Relaxed point defects in MoTe2 (P63/mmc)

Each is one defect in a periodic cell, named by the atoms that it adds and removes. Nearby atoms may have rearranged, and its site needn't be the most stable one. Unless it was free, the lattice is the bulk crystal's, which may come from another functional.

One Te vacancy (Mo24Te47), relaxed in HSE06+D3(BJ):
71
Lattice="-10.3148 -5.9552 0 10.3148 -5.9552 0 0 0 13.4407" pbc="T T T"
Te -3.441 -7.939 1.542
Te 0 -7.93 1.539
Te 3.441 -7.939 1.542
Te -8.586 -4.968 1.539
Te -5.156 -4.961 1.548
Te -1.721 -4.962 1.548
Te 1.721 -4.962 1.548
Te 5.156 -4.961 1.548
Te 8.586 -4.968 1.539
Te -3.438 -1.987 1.548
Te 0 -1.988 1.542
Te 3.438 -1.987 1.548
Mo -3.433 -9.925 3.339
Mo 0 -9.925 3.311
Mo 3.433 -9.925 3.339
Mo -1.717 -6.952 3.339
Mo 1.717 -6.952 3.339
Mo -8.599 -6.944 3.339
Mo -5.157 -6.948 3.343
Mo 5.157 -6.948 3.343
Mo 8.599 -6.944 3.339
Mo -3.438 -3.97 3.347
Mo 0 -3.97 3.343
Mo 3.438 -3.97 3.347
Te -1.699 -10.906 5.13
Te 1.699 -10.906 5.13
Te 0 -7.964 5.13
Te -6.882 -7.935 5.137
Te -3.434 -7.943 5.134
Te 3.434 -7.943 5.134
Te 6.882 -7.935 5.137
Te -5.165 -4.961 5.137
Te -1.717 -4.97 5.137
Te 1.717 -4.97 5.137
Te 5.165 -4.961 5.137
Te 0 -1.98 5.134
Te -5.133 -6.962 8.249
Te 5.133 -6.962 8.249
Te -3.438 -3.97 8.239
Te 3.438 -3.97 8.239
Te 0 -3.942 8.249
Te -3.331 -9.937 8.272
Te 3.331 -9.937 8.272
Te -1.656 -7.035 8.272
Te 1.656 -7.035 8.272
Te -8.64 -6.849 8.272
Te 8.64 -6.849 8.272
Mo -6.877 -7.929 10.03
Mo 6.877 -7.929 10.03
Mo -5.168 -4.968 10.03
Mo -1.709 -4.969 10.03
Mo 1.709 -4.969 10.03
Mo 5.168 -4.968 10.03
Mo -1.583 -10.839 10.099
Mo 1.583 -10.839 10.099
Mo 0 -8.097 10.099
Mo -3.405 -7.959 10.054
Mo 3.405 -7.959 10.054
Mo 0 -1.947 10.054
Te -5.152 -6.951 11.824
Te -1.681 -6.957 11.834
Te 1.681 -6.957 11.834
Te 5.152 -6.951 11.824
Te -8.585 -6.91 11.834
Te 8.585 -6.91 11.834
Te -6.904 -3.999 11.834
Te -3.438 -3.97 11.817
Te 0 -3.964 11.824
Te 3.438 -3.97 11.817
Te 6.904 -3.999 11.834
Te 0 -9.925 11.998
